Relaxed point defects in La4Ti3O12 (R-3)

Each is one defect in a periodic cell, named by the atoms that it adds and removes. Nearby atoms may have rearranged, and its site needn't be the most stable one. Unless it was free, the lattice is the bulk crystal's, which may come from another functional.

One O vacancy (La16O47Ti12), relaxed in r2SCAN:
75
Lattice="-5.5625 -3.2115 8.7371 0 6.423 8.7371 0 0 -26.2114" pbc="T T T"
O -1.544 -0.523 -20.682
O -3.086 -0.011 -18.562
O -1.231 2.093 -18.563
O -0.309 4.757 -18.531
Ti -2.771 1.584 -17.464
Ti -0.012 6.364 -17.509
O -1.543 0.504 -16.385
O -3.978 -0.587 -14.319
O -0.349 1.606 -14.26
O -1.192 4.256 -14.245
La -2.754 1.542 -13.969
La -0.039 3.2 -12.22
O -4.331 1.087 -11.962
O -5.194 -1.678 -11.943
O -1.598 0.476 -11.941
O -2.462 3.145 -11.889
Ti -5.558 -0.044 -11.132
Ti -2.783 4.809 -11.101
La -2.776 1.573 -9.921
O -3.997 -0.551 -9.821
O -0.332 1.593 -9.821
O -1.198 4.269 -9.819
O -4.012 3.787 -9.69
O -1.54 2.661 -7.658
O -4.322 -2.149 -7.649
O -2.459 -0.031 -7.645
O -4.328 2.125 -7.604
La -5.547 -0.022 -7.527
La -2.756 4.789 -7.536
Ti -2.771 1.585 -6.345
O -4.003 0.46 -5.501
O -1.159 1.099 -5.527
O -3.1 3.215 -5.51
O -1.224 5.287 -5.517
La -5.524 3.144 -5.26
La -2.806 -1.605 -5.197
La -0.014 3.204 -5.214
La -2.789 4.783 -3.499
O -4.333 -2.069 -3.187
O -4.361 2.059 -3.189
O -1.541 2.72 -3.17
O -2.347 -0.05 -3.149
Ti -2.778 1.584 -2.364
La -5.56 3.192 -1.189
O -3.989 0.485 -1.063
O -3.118 3.195 -1.078
O -1.236 5.328 -1.087
O -1.198 1.107 -0.962
Ti -5.551 -0.027 0.012
Ti -2.77 4.783 0.011
O -4.324 -1.125 1.076
O -1.515 -0.542 1.138
O -5.234 1.564 1.102
O -1.534 3.702 1.068
La -2.76 1.565 1.199
Ti -5.54 3.187 2.394
Ti -0.014 3.203 2.408
O -1.192 1.979 3.142
O -3.182 -0.017 3.219
O -3.94 2.698 3.216
O -0.403 4.865 3.192
La -2.755 1.557 5.205
O -4.378 -1.144 5.548
O -5.171 1.565 5.531
O -1.596 3.663 5.518
Ti -5.559 3.193 6.347
La -5.545 0.01 7.541
La -2.79 4.769 7.541
O -4.018 2.662 7.67
O -4.309 1.042 9.827
O -2.435 3.192 9.806
La -5.559 3.179 9.94
Ti -2.774 4.783 11.135
O -3.989 3.612 11.934
La -5.531 3.179 13.898
